Relaxed structures from a DFT study of the I2 stacking fault on (0001) in a random wurtzite Ga0.833Al0.167N alloy

They can include metastable forms and reference structures, such as a clean host or a free molecule. Learned potentials proposed many of the starting structures, and made any amorphous part.

The alloy (Al12Ga60N72), relaxed in r2SCAN:
144
Lattice="9.5101 -5.4907 0 0 10.9813 0 0 1.8302 15.4756" pbc="T T T"
Al 6.331 -1.83 0.315
Ga 9.501 -1.83 0.319
Ga 1.591 0.901 0.328
Ga 4.758 0.899 0.32
Ga 7.927 0.911 0.311
Ga 3.172 3.663 0.323
Ga 6.341 3.666 0.331
Ga 1.59 6.421 0.304
Ga 4.748 6.428 0.309
Ga 7.916 6.41 0.33
Al 3.176 9.146 0.315
Ga 0.007 9.151 0.333
N 6.336 -1.838 2.213
N 3.127 9.169 2.221
N 1.588 0.869 2.28
N 4.763 0.92 2.266
N 7.929 0.92 2.259
N 0.001 3.65 2.264
N 3.179 3.662 2.27
N 6.381 3.688 2.28
N 9.508 3.705 2.295
N 1.584 6.412 2.252
N 4.748 6.41 2.253
N 7.919 6.36 2.285
Ga 4.744 -0.924 2.88
Ga 7.917 -0.919 2.89
Ga -0.001 1.812 2.898
Ga 3.167 1.825 2.901
Ga 6.346 1.845 2.908
Ga 1.586 4.579 2.901
Ga 4.769 4.584 2.916
Al 7.931 4.572 2.903
Ga 0.003 7.335 2.898
Ga 3.168 7.334 2.897
Ga 6.337 7.318 2.901
Al 1.585 10.057 2.881
N 9.499 -3.668 4.844
N 4.754 -0.913 4.829
N 7.916 -0.914 4.836
N 3.171 1.839 4.845
N 7.886 4.549 4.806
N 1.59 4.576 4.848
N 0.01 7.316 4.842
N 3.213 7.297 4.849
N 1.59 10.055 4.784
N 6.34 1.883 4.86
N 4.795 4.603 4.875
N 6.294 7.3 4.857
Ga 6.334 -1.837 5.479
Ga 9.507 -1.831 5.48
Ga 1.585 0.903 5.466
Ga 4.762 0.921 5.474
Ga 7.922 0.923 5.478
Ga 3.186 3.671 5.488
Al 6.338 3.674 5.47
Ga 9.504 3.666 5.459
Ga 1.6 6.409 5.487
Al 4.753 6.398 5.484
Ga 7.906 6.389 5.465
Ga 3.171 9.143 5.476
N 6.343 -1.832 7.425
N 1.587 0.907 7.413
N 4.755 0.912 7.419
N 7.93 0.923 7.423
N 0.003 3.665 7.427
N 3.202 3.683 7.44
N 6.299 3.685 7.377
N 9.508 3.659 7.41
N 1.628 6.429 7.437
N 4.714 6.383 7.394
N 7.915 6.401 7.413
N 3.177 9.105 7.431
Al 4.757 4.586 8.021
Ga 7.91 4.565 8.043
Al 3.185 7.313 8.038
Ga 6.316 7.309 8.043
Ga 9.505 -3.667 8.051
Ga 4.755 -0.917 8.064
Ga 7.925 -0.908 8.075
Ga 3.17 1.837 8.053
Ga 6.338 1.847 8.052
Ga 1.592 4.585 8.064
Ga 0.016 7.318 8.064
Ga 1.593 10.055 8.054
N 4.754 4.572 9.926
N 3.177 7.328 9.941
N 9.5 -3.664 10.001
N 4.803 -0.885 10.016
N 7.925 -0.864 10.036
N 3.164 1.832 10.002
N 6.347 1.793 10.011
N 1.537 4.597 10.018
N 7.923 4.56 9.992
N 0.011 7.275 10.022
N 6.333 7.327 9.995
N 1.592 10.063 10
Ga 7.917 -2.727 10.634
Ga 3.182 -0.002 10.647
Al 6.351 0.007 10.635
Al 9.502 -0.002 10.641
Ga 4.762 2.746 10.623
Ga 7.935 2.729 10.646
Ga 1.576 2.75 10.639
Ga 3.168 5.492 10.607
Ga 6.332 5.486 10.619
Ga 9.509 5.482 10.642
Ga 1.594 8.229 10.645
Ga 4.748 8.25 10.638
N 6.342 0.007 12.529
N 0.002 5.49 12.537
N 7.915 -2.748 12.583
N 3.174 -0.046 12.598
N 1.584 2.728 12.587
N 4.762 2.739 12.578
N 7.974 2.767 12.603
N 3.169 5.492 12.56
N 6.332 5.493 12.567
N 1.59 8.283 12.613
N 4.704 8.264 12.597
N 0 10.933 12.597
Ga 6.327 -1.82 13.217
Ga 9.509 -1.83 13.218
Ga 1.588 0.893 13.229
Ga 4.756 0.901 13.226
Ga 7.926 0.914 13.213
Ga 3.171 3.659 13.215
Ga 6.352 3.661 13.216
Ga 1.582 6.418 13.204
Ga 4.749 6.416 13.212
Ga 7.929 6.397 13.215
Al 0.012 9.15 13.223
Al 3.158 9.156 13.229
N 9.506 3.663 15.119
N 3.168 9.2 15.127
N 6.342 -1.783 15.17
N 1.626 0.888 15.18
N 4.756 0.868 15.191
N 7.881 0.89 15.168
N 0.003 3.654 15.165
N 3.173 3.658 15.162
N 6.337 3.663 15.161
N 1.581 6.408 15.153
N 4.757 6.418 15.159
N 7.93 6.409 15.16

The alloy (Al12Ga60N72), relaxed in r2SCAN:
144
Lattice="9.5101 -5.4907 0 0 10.9813 0 1.585 -0.9151 15.4759" pbc="T T T"
Al 6.331 -1.832 0.315
Ga 9.501 -1.83 0.318
Ga 1.591 0.901 0.328
Ga 4.758 0.898 0.32
Ga 7.928 0.91 0.311
Ga 3.171 3.664 0.323
Ga 6.343 3.666 0.331
Ga 9.519 3.659 0.333
Ga 1.591 6.421 0.304
Ga 4.748 6.428 0.308
Ga 7.917 6.409 0.33
Al 3.176 9.144 0.315
N 6.335 -1.838 2.213
N 3.126 9.168 2.221
N 9.511 -1.84 2.263
N 1.588 0.869 2.279
N 4.763 0.92 2.267
N 7.929 0.92 2.26
N 3.179 3.662 2.27
N 6.382 3.688 2.28
N 9.508 3.705 2.295
N 1.584 6.412 2.252
N 4.748 6.411 2.253
N 7.919 6.36 2.284
Ga 9.51 -3.679 2.897
Ga 4.744 -0.924 2.88
Ga 7.917 -0.92 2.889
Ga 3.166 1.825 2.901
Ga 6.345 1.845 2.908
Ga 9.513 1.844 2.899
Ga 1.586 4.579 2.9
Ga 4.769 4.584 2.915
Al 7.931 4.573 2.903
Ga 3.168 7.333 2.898
Ga 6.338 7.318 2.901
Al 1.584 10.058 2.881
N 9.5 -3.667 4.842
N 4.752 -0.913 4.829
N 7.917 -0.916 4.836
N 3.169 1.839 4.845
N 9.52 1.824 4.844
N 1.593 4.575 4.846
N 7.886 4.552 4.805
N 3.214 7.295 4.85
N 1.589 10.057 4.783
N 6.339 1.883 4.862
N 4.796 4.605 4.873
N 6.296 7.3 4.856
Ga 6.332 -1.838 5.477
Ga 9.51 -1.831 5.479
Ga 1.584 0.905 5.47
Ga 4.758 0.921 5.475
Ga 7.92 0.92 5.477
Ga 3.19 3.671 5.487
Al 6.339 3.677 5.469
Ga 9.502 3.668 5.456
Ga 1.6 6.406 5.489
Al 4.756 6.399 5.485
Ga 7.909 6.392 5.467
Ga 3.167 9.142 5.474
N 7.923 -4.574 7.416
N 6.338 -1.832 7.421
N 9.521 -1.823 7.424
N 1.583 0.909 7.418
N 4.746 0.911 7.422
N 7.925 0.916 7.424
N 3.212 3.684 7.438
N 6.3 3.69 7.374
N 9.502 3.662 7.406
N 1.628 6.424 7.441
N 4.721 6.388 7.396
N 3.167 9.101 7.427
Ga 6.333 1.849 8.04
Al 4.761 4.592 8.026
Ga 7.909 4.572 8.043
Al 3.186 7.309 8.037
Ga 9.508 -3.657 8.068
Ga 4.745 -0.922 8.055
Ga 7.926 -0.917 8.068
Ga 3.165 1.841 8.061
Ga 9.522 1.827 8.051
Ga 1.604 4.579 8.069
Ga 6.325 7.313 8.052
Ga 1.587 10.053 8.053
N 4.762 4.586 9.932
N 3.183 7.317 9.937
N 6.387 -3.636 10.007
N 9.51 -3.613 10.031
N 7.931 -0.959 10.022
N 4.749 -0.914 10.004
N 6.334 1.829 9.99
N 9.513 1.817 9.999
N 3.12 1.853 10.016
N 1.594 4.529 10.025
N 7.922 4.579 9.995
N 1.579 10.063 10.002
Ga 9.506 -5.474 10.634
Al 7.934 -2.746 10.635
Ga 3.163 0.008 10.64
Ga 6.346 -0.008 10.637
Ga 9.519 -0.016 10.649
Al 1.574 2.744 10.641
Ga 7.925 2.744 10.632
Ga 4.742 2.756 10.617
Ga 3.178 5.493 10.631
Ga 6.334 5.501 10.635
Ga 1.598 8.223 10.633
Ga 4.763 8.228 10.634
N 7.925 -2.742 12.529
N 1.584 2.747 12.537
N 3.169 -0.014 12.588
N 6.345 -0.008 12.59
N 9.557 0.023 12.605
N 7.92 2.75 12.578
N 4.749 2.753 12.568
N 3.173 5.544 12.602
N 6.289 5.519 12.595
N 9.502 5.488 12.583
N 1.591 8.187 12.589
N 4.756 8.188 12.588
Ga 7.913 -4.568 13.217
Ga 6.338 -1.849 13.226
Ga 9.508 -1.831 13.213
Ga 1.584 0.917 13.218
Ga 4.755 0.917 13.218
Ga 7.936 0.916 13.222
Ga 3.162 3.678 13.204
Ga 6.334 3.672 13.214
Ga 9.519 3.651 13.215
Al 1.597 6.406 13.22
Al 4.743 6.41 13.225
Ga 3.174 9.13 13.226
N 1.582 6.408 15.117
N 4.753 6.454 15.124
N 7.928 -4.53 15.17
N 6.34 -1.881 15.191
N 9.465 -1.856 15.168
N 1.589 0.909 15.165
N 4.758 0.913 15.164
N 7.922 0.916 15.166
N 3.164 3.665 15.153
N 6.342 3.672 15.161
N 9.518 3.663 15.16
N 3.213 9.124 15.178

The alloy (Al12Ga60N72), relaxed in r2SCAN:
144
Lattice="9.5101 -5.4907 0 0 10.9813 0 -1.585 -0.9151 15.4759" pbc="T T T"
Ga 7.916 -4.572 0.33
Al 3.177 -1.837 0.314
Al 6.332 -1.832 0.315
Ga 1.589 0.899 0.328
Ga 4.759 0.898 0.32
Ga 7.925 0.91 0.311
Ga -0.012 3.659 0.319
Ga 3.171 3.664 0.324
Ga 6.341 3.667 0.331
Ga 1.59 6.422 0.304
Ga 4.749 6.428 0.308
Ga 0.008 9.151 0.332
N 3.127 -1.813 2.22
N 6.336 -1.838 2.212
N 7.919 -4.621 2.284
N 1.587 0.869 2.28
N 4.763 0.919 2.267
N 7.929 0.92 2.26
N 0 3.649 2.264
N 3.18 3.662 2.271
N 6.381 3.688 2.28
N 1.584 6.413 2.253
N 4.748 6.411 2.252
N -0.003 9.196 2.295
Ga 6.337 -3.663 2.901
Al 1.585 -0.924 2.881
Ga 4.744 -0.925 2.879
Ga 7.916 -0.92 2.89
Ga -0.001 1.811 2.899
Ga 3.166 1.824 2.901
Ga 6.346 1.845 2.909
Ga 1.586 4.579 2.9
Ga 4.769 4.584 2.915
Al 7.931 4.573 2.903
Ga 0.002 7.335 2.898
Ga 3.169 7.333 2.897
N 1.59 -0.925 4.783
N 4.753 -0.915 4.828
N 7.916 -0.916 4.836
N -0.012 1.822 4.844
N 3.17 1.837 4.846
N 1.592 4.577 4.847
N 7.885 4.551 4.805
N 0.01 7.315 4.844
N 3.215 7.296 4.849
N 6.294 -3.681 4.856
N 6.34 1.882 4.863
N 4.796 4.605 4.874
Ga 7.905 -4.59 5.468
Ga 3.169 -1.839 5.475
Ga 6.333 -1.839 5.479
Ga 1.583 0.904 5.468
Ga 4.761 0.918 5.474
Ga 7.922 0.92 5.478
Ga -0.001 3.659 5.478
Ga 3.189 3.671 5.486
Al 6.338 3.676 5.469
Ga 1.602 6.41 5.488
Al 4.755 6.4 5.486
Ga -0.008 9.159 5.456
N 7.912 -4.576 7.417
N 3.171 -1.876 7.428
N 6.341 -1.832 7.423
N 1.582 0.91 7.417
N 4.753 0.905 7.422
N 7.93 0.916 7.425
N 0.011 3.667 7.423
N 3.21 3.682 7.437
N 6.299 3.687 7.374
N 1.633 6.432 7.44
N 4.719 6.387 7.396
N -0.006 9.155 7.405
Ga 6.336 1.846 8.041
Al 4.759 4.591 8.023
Ga 7.908 4.567 8.043
Al 3.192 7.315 8.044
Ga 6.318 -3.667 8.061
Ga 1.588 -0.926 8.053
Ga 4.749 -0.925 8.066
Ga 7.928 -0.918 8.071
Ga -0.01 1.829 8.059
Ga 3.169 1.836 8.051
Ga 1.601 4.586 8.058
Ga 0.014 7.321 8.052
N 4.757 4.586 9.929
N 6.337 -3.613 10.025
N 4.759 -0.957 10.021
N 7.93 -0.961 10.026
N 1.582 -0.917 10.001
N -0.052 1.849 10.014
N 3.161 1.825 10
N 6.339 1.824 9.991
N 1.587 4.582 10.008
N 7.915 4.57 9.995
N 0.009 7.317 9.999
N 3.227 7.348 9.951
Al 4.761 -2.747 10.627
Al 7.911 -2.749 10.637
Ga -0.008 0 10.634
Ga 3.176 -0.009 10.643
Ga 6.345 -0.01 10.645
Ga 1.569 2.742 10.636
Ga 7.927 2.738 10.644
Ga 4.752 2.759 10.616
Ga 3.181 5.51 10.623
Ga 6.331 5.505 10.622
Ga 1.611 8.225 10.631
Ga -0.003 5.489 10.66
N 4.755 -2.742 12.522
N 7.924 -2.745 12.534
N 0 -0.018 12.584
N 3.176 -0.009 12.593
N 6.388 0.026 12.602
N 1.578 2.746 12.582
N 7.928 2.699 12.598
N 4.751 2.757 12.565
N 0 5.541 12.624
N 3.127 5.523 12.586
N 6.331 5.488 12.573
N 1.595 8.187 12.586
Ga 7.924 -4.576 13.213
Ga 3.173 -1.849 13.229
Ga 6.338 -1.829 13.208
Ga 1.585 0.912 13.224
Ga 4.766 0.922 13.216
Al 7.934 0.917 13.228
Ga -0.01 3.674 13.212
Ga 3.165 3.675 13.211
Ga 6.347 3.655 13.216
Al 1.577 6.409 13.224
Ga 4.746 6.416 13.215
Ga 0.008 9.127 13.223
N 7.919 0.918 15.123
N 1.585 6.453 15.124
N 7.928 -4.583 15.161
N 4.758 -4.53 15.168
N 3.171 -1.88 15.193
N 6.294 -1.856 15.164
N 1.587 0.911 15.168
N 4.751 0.919 15.162
N -0.008 3.663 15.159
N 3.171 3.673 15.159
N 6.346 3.664 15.16
N 0.043 9.122 15.176

The alloy (Al12Ga60N72), relaxed in r2SCAN:
144
Lattice="9.5101 -5.4907 0 0 10.9813 0 1.585 0.9151 15.476" pbc="T T T"
Al 6.332 -1.832 0.319
Ga 9.502 -1.83 0.316
Ga 1.589 0.899 0.324
Ga 4.756 0.896 0.319
Ga 7.925 0.911 0.309
Ga 3.173 3.663 0.323
Ga 6.34 3.666 0.33
Ga 9.517 3.66 0.332
Ga 1.592 6.425 0.3
Ga 4.75 6.43 0.303
Ga 7.916 6.412 0.326
Al 3.176 9.144 0.322
N 6.336 -1.838 2.214
N 1.585 6.414 2.249
N 4.748 6.412 2.248
N 3.126 9.167 2.223
N 9.512 -1.841 2.262
N 1.588 0.869 2.277
N 4.763 0.92 2.265
N 7.929 0.921 2.257
N 3.181 3.662 2.27
N 6.381 3.688 2.278
N 9.508 3.705 2.294
N 7.92 6.361 2.281
Ga 9.51 -3.679 2.895
Ga 4.744 -0.924 2.878
Ga 7.918 -0.919 2.886
Ga 3.167 1.825 2.899
Ga 6.346 1.845 2.907
Ga 9.512 1.845 2.896
Ga 1.587 4.58 2.896
Ga 4.769 4.585 2.913
Al 7.931 4.574 2.9
Ga 3.169 7.332 2.897
Ga 6.338 7.317 2.899
Al 1.584 10.058 2.88
N 9.5 -3.668 4.841
N 4.753 -0.915 4.827
N 7.916 -0.916 4.831
N 3.171 1.838 4.845
N 9.518 1.824 4.842
N 1.592 4.575 4.843
N 7.885 4.552 4.803
N 3.213 7.295 4.848
N 1.59 10.056 4.782
N 6.34 1.883 4.861
N 4.795 4.604 4.872
N 6.294 7.299 4.854
Ga 6.333 -1.839 5.474
Ga 9.508 -1.831 5.475
Ga 1.585 0.904 5.466
Ga 4.761 0.918 5.472
Ga 7.921 0.919 5.477
Ga 3.188 3.672 5.486
Al 6.339 3.677 5.469
Ga 9.502 3.668 5.453
Ga 1.599 6.408 5.485
Al 4.754 6.399 5.484
Ga 7.907 6.392 5.466
Ga 3.169 9.142 5.474
N 6.34 -1.834 7.416
N 9.516 -1.823 7.419
N 1.588 0.909 7.414
N 4.754 0.903 7.418
N 7.926 0.913 7.425
N 3.207 3.684 7.439
N 6.3 3.69 7.374
N 9.506 3.665 7.403
N 1.624 6.427 7.435
N 4.716 6.386 7.394
N 7.919 6.408 7.416
N 3.172 9.101 7.429
Ga 6.335 1.848 8.041
Al 4.759 4.592 8.026
Ga 7.913 4.572 8.043
Al 3.181 7.308 8.038
Ga 9.511 -3.659 8.057
Ga 4.751 -0.927 8.066
Ga 7.922 -0.922 8.075
Ga 3.175 1.836 8.051
Ga 9.519 1.831 8.05
Ga 1.594 4.584 8.064
Ga 6.319 7.313 8.05
Ga 1.592 10.054 8.054
N 4.756 4.589 9.93
N 3.167 7.313 9.937
N 9.515 -3.616 10.009
N 7.919 -0.966 10.035
N 4.794 -0.944 10.018
N 3.177 1.828 9.996
N 6.34 1.831 9.988
N 9.501 1.826 9.996
N 1.54 4.558 10.016
N 7.929 4.583 9.992
N 6.339 7.363 10.003
N 1.594 10.065 10
Al 6.344 -1.836 10.635
Al 9.502 -1.828 10.625
Ga 1.585 0.921 10.632
Ga 4.76 0.903 10.633
Ga 7.918 0.897 10.631
Ga 3.171 3.671 10.613
Ga 6.332 3.669 10.617
Ga 9.513 3.658 10.639
Ga 1.585 6.407 10.63
Ga 4.755 6.415 10.619
Ga 7.927 6.423 10.625
Ga 3.18 9.133 10.639
N 6.295 -1.859 12.538
N 9.511 -1.826 12.522
N 1.597 0.908 12.58
N 4.754 0.907 12.582
N 7.912 0.908 12.581
N 9.554 3.636 12.592
N 3.175 3.677 12.565
N 6.339 3.67 12.566
N 7.934 6.406 12.575
N 1.582 6.455 12.59
N 4.755 6.457 12.579
N 3.169 9.095 12.603
Ga 7.92 -2.733 13.201
Ga 3.174 -0.028 13.222
Ga 6.333 -0.026 13.226
Ga 9.512 0 13.21
Ga 1.584 2.749 13.202
Ga 4.754 2.746 13.211
Ga 7.93 2.748 13.208
Ga 3.172 5.512 13.208
Ga 6.335 5.504 13.207
Ga 9.517 5.482 13.215
Al 1.593 8.238 13.215
Al 4.752 8.244 13.207
N 1.579 8.24 15.112
N 4.757 8.289 15.112
N 7.929 -2.696 15.159
N 6.338 -0.055 15.194
N 3.213 -0.031 15.176
N 9.465 -0.026 15.168
N 1.588 2.739 15.154
N 4.757 2.741 15.16
N 7.918 2.747 15.157
N 3.168 5.497 15.157
N 6.34 5.504 15.155
N 9.514 5.494 15.16

The alloy (Al12Ga60N72), relaxed in r2SCAN:
144
Lattice="9.5101 -5.4907 0 0 10.9813 0 -1.585 0.9151 15.4756" pbc="T T T"
Ga 7.92 -4.571 0.325
Al 6.331 -1.833 0.321
Ga 1.592 0.902 0.322
Ga 4.756 0.899 0.317
Ga 7.925 0.909 0.31
Ga -0.007 3.66 0.314
Ga 3.174 3.664 0.32
Ga 6.342 3.666 0.329
Ga 1.59 6.422 0.3
Ga 4.751 6.43 0.305
Al 3.175 9.145 0.326
Ga 0.007 9.151 0.332
N 6.335 -1.839 2.216
N 1.583 6.413 2.249
N 3.125 9.168 2.226
N 1.587 0.87 2.275
N 4.762 0.921 2.265
N 7.928 0.921 2.258
N 0.001 3.649 2.26
N 3.18 3.662 2.268
N 6.381 3.688 2.277
N 4.748 6.411 2.25
N 7.92 6.361 2.281
N -0.004 9.196 2.294
Ga 4.744 -0.923 2.879
Ga 7.918 -0.919 2.886
Ga 0 1.812 2.895
Ga 3.166 1.826 2.9
Ga 6.345 1.846 2.906
Ga 1.586 4.579 2.896
Ga 4.769 4.584 2.913
Al 7.93 4.574 2.901
Ga 0.001 7.335 2.896
Ga 3.168 7.332 2.898
Ga 6.338 7.317 2.9
Al 1.583 10.059 2.88
N 4.752 -0.914 4.828
N 7.916 -0.916 4.832
N -0.01 1.823 4.841
N 3.171 1.839 4.845
N 1.592 4.575 4.843
N 7.885 4.552 4.803
N 0.008 7.315 4.841
N 3.213 7.295 4.849
N 1.59 10.057 4.782
N 6.34 1.883 4.86
N 4.795 4.604 4.872
N 6.295 7.299 4.855
Ga 6.334 -1.839 5.474
Ga 1.584 0.904 5.467
Ga 4.761 0.919 5.473
Ga 7.92 0.92 5.477
Ga -0.002 3.66 5.475
Ga 3.188 3.672 5.486
Al 6.339 3.676 5.468
Ga 1.598 6.408 5.485
Al 4.754 6.398 5.484
Ga 7.908 6.392 5.466
Ga 3.168 9.142 5.475
Ga -0.008 9.159 5.453
N 6.341 -1.833 7.417
N 1.587 0.908 7.414
N 4.754 0.904 7.418
N 7.926 0.915 7.424
N 0.006 3.668 7.419
N 3.207 3.684 7.439
N 6.301 3.689 7.373
N 1.624 6.427 7.435
N 4.717 6.385 7.395
N 7.919 6.407 7.416
N 3.17 9.102 7.43
N -0.006 9.155 7.402
Ga 6.334 1.847 8.043
Al 4.761 4.588 8.025
Ga 7.912 4.571 8.045
Al 3.182 7.308 8.037
Ga 6.321 7.313 8.049
Ga 4.75 -0.927 8.064
Ga 7.924 -0.917 8.074
Ga 0 1.832 8.058
Ga 3.173 1.835 8.051
Ga 1.595 4.584 8.063
Ga 0.009 7.322 8.052
Ga 1.587 10.054 8.057
N 4.762 4.58 9.93
N 3.172 7.313 9.935
N 6.342 -3.617 10.003
N 7.924 -0.956 10.033
N 4.793 -0.945 10.017
N 3.172 1.826 9.996
N 6.339 1.828 9.99
N 0.004 1.878 10.01
N 1.544 4.56 10.016
N 7.928 4.582 9.993
N -0.005 7.317 9.996
N 1.584 10.064 10.003
Ga 7.929 -4.56 10.625
Al 6.35 -1.831 10.623
Ga 1.58 0.921 10.635
Ga 4.754 0.902 10.633
Ga 7.92 0.904 10.639
Al -0.007 3.667 10.623
Ga 3.173 3.669 10.612
Ga 6.337 3.663 10.627
Ga 1.591 6.409 10.629
Ga 4.759 6.408 10.608
Ga 3.175 9.136 10.632
Ga -0.004 9.145 10.651
N 6.339 -1.828 12.521
N 0.002 3.675 12.521
N 7.937 -4.582 12.575
N 1.583 0.909 12.584
N 4.742 0.907 12.583
N 7.916 0.96 12.597
N 6.381 3.637 12.582
N 3.178 3.671 12.563
N 4.762 6.404 12.561
N 1.588 6.461 12.588
N -0.005 9.1 12.611
N 3.124 9.12 12.587
Ga 4.755 -2.739 13.205
Ga 7.929 -2.74 13.196
Ga 3.161 -0.02 13.233
Ga 6.338 -0.004 13.214
Ga 4.762 2.747 13.209
Al 7.929 2.747 13.213
Ga 1.582 2.753 13.2
Ga 0.001 5.505 13.198
Ga 3.168 5.504 13.207
Ga 6.348 5.482 13.207
Al 1.574 8.242 13.22
Ga 0.003 10.957 13.226
N 7.932 -2.751 15.149
N 7.918 2.749 15.112
N -0.001 5.494 15.149
N 1.585 8.288 15.121
N 4.763 -2.699 15.163
N 3.168 -0.052 15.199
N 6.294 -0.028 15.17
N 1.588 2.745 15.151
N 4.75 2.747 15.156
N 3.174 5.504 15.155
N 6.346 5.494 15.154
N 0.044 10.952 15.179

The alloy (Al12Ga60N72), relaxed in r2SCAN:
144
Lattice="9.5101 -5.4907 0 0 10.9813 0 0 -1.8302 15.4758" pbc="T T T"
Ga 7.916 -4.572 0.332
Al 3.179 -1.834 0.321
Al 6.333 -1.829 0.317
Ga 9.5 -1.828 0.313
Ga 1.591 0.899 0.329
Ga 4.758 0.898 0.319
Ga 7.927 0.913 0.308
Ga 3.17 3.664 0.319
Ga 6.34 3.664 0.326
Ga 1.591 6.426 0.301
Ga 4.748 6.429 0.308
Ga 0.007 9.15 0.328
N 3.127 -1.813 2.223
N 6.336 -1.838 2.213
N 1.584 6.414 2.249
N 7.919 -4.622 2.285
N 1.588 0.868 2.28
N 4.764 0.92 2.265
N 7.93 0.922 2.256
N 0.001 3.65 2.259
N 3.179 3.661 2.267
N 6.381 3.686 2.276
N 9.507 3.705 2.292
N 4.747 6.41 2.252
Ga 6.337 -3.664 2.9
Al 1.584 -0.924 2.881
Ga 4.745 -0.924 2.88
Ga 7.918 -0.918 2.886
Ga -0.001 1.812 2.895
Ga 3.167 1.825 2.9
Ga 6.346 1.845 2.907
Ga 1.586 4.579 2.895
Ga 4.768 4.583 2.912
Al 7.93 4.572 2.901
Ga 0.002 7.335 2.896
Ga 3.168 7.332 2.898
N 9.499 -3.668 4.841
N 1.59 -0.925 4.783
N 4.753 -0.914 4.828
N 7.916 -0.915 4.831
N 3.171 1.839 4.845
N 1.592 4.575 4.842
N 7.885 4.552 4.804
N 0.009 7.315 4.842
N 3.213 7.295 4.849
N 6.294 -3.683 4.855
N 6.341 1.882 4.861
N 4.795 4.604 4.872
Ga 7.907 -4.589 5.466
Ga 3.169 -1.84 5.475
Ga 6.334 -1.839 5.474
Ga 9.508 -1.831 5.474
Ga 1.585 0.905 5.466
Ga 4.762 0.919 5.473
Ga 7.921 0.919 5.478
Ga 3.188 3.672 5.485
Al 6.339 3.676 5.468
Ga 9.502 3.668 5.454
Ga 1.599 6.407 5.485
Al 4.754 6.398 5.484
N 7.918 -4.572 7.417
N 3.172 -1.88 7.43
N 6.34 -1.835 7.416
N 1.587 0.912 7.415
N 4.755 0.906 7.419
N 7.928 0.913 7.425
N 0.006 3.668 7.417
N 3.207 3.684 7.437
N 6.301 3.689 7.373
N 9.506 3.664 7.403
N 1.624 6.425 7.435
N 4.715 6.385 7.395
Ga 6.338 1.848 8.043
Al 4.758 4.589 8.024
Ga 7.912 4.572 8.041
Al 3.18 7.306 8.04
Ga 6.316 -3.67 8.052
Ga 9.508 -3.657 8.06
Ga 1.59 -0.924 8.052
Ga 4.752 -0.926 8.061
Ga 7.923 -0.921 8.074
Ga 3.174 1.839 8.053
Ga 1.594 4.581 8.064
Ga 0.013 7.321 8.052
N 4.757 4.581 9.927
N 3.164 7.311 9.941
N 6.33 -3.621 10.007
N 7.921 -0.964 10.031
N 1.591 -0.91 9.997
N 4.797 -0.94 10.012
N 3.176 1.833 9.999
N 6.35 1.83 9.992
N -0.001 1.88 10.013
N 1.54 4.551 10.014
N 7.927 4.585 9.989
N 0.002 7.317 9.999
Ga 7.922 -4.559 10.625
Ga 3.181 -1.842 10.623
Al 6.344 -1.835 10.625
Al 9.498 -1.824 10.635
Ga 1.58 0.927 10.63
Ga 4.762 0.907 10.627
Ga 7.93 0.896 10.635
Ga 3.172 3.675 10.625
Ga 6.335 3.668 10.619
Ga 1.589 6.395 10.639
Ga 4.749 6.403 10.621
Ga 0.002 9.152 10.632
N 6.329 -1.838 12.526
N 9.504 -1.782 12.542
N 7.924 -4.573 12.574
N 3.169 -1.842 12.575
N 1.585 0.928 12.578
N 4.758 0.92 12.574
N 7.969 0.889 12.59
N 3.175 3.716 12.585
N 6.345 3.662 12.569
N 1.587 6.356 12.603
N 4.709 6.376 12.578
N 0.01 9.144 12.58
Ga 4.756 -2.762 13.219
Ga 7.925 -2.732 13.202
Ga 0.001 -0.002 13.217
Ga 3.169 -0.002 13.211
Ga 6.348 -0.006 13.203
Ga 7.93 2.734 13.21
Ga 1.58 2.771 13.197
Ga 4.75 2.756 13.209
Al 0.009 5.487 13.204
Al 3.161 5.499 13.218
Ga 6.332 5.496 13.216
Ga 1.59 8.21 13.223
N 9.506 0.003 15.104
N 1.58 2.755 15.149
N 3.17 5.545 15.119
N 6.343 -5.443 15.171
N 4.756 -2.795 15.189
N 7.879 -2.765 15.161
N 0.004 -0.009 15.166
N 3.173 -0.005 15.16
N 6.335 -0.001 15.151
N 7.929 2.749 15.156
N 4.755 2.759 15.157
N 1.63 8.207 15.176
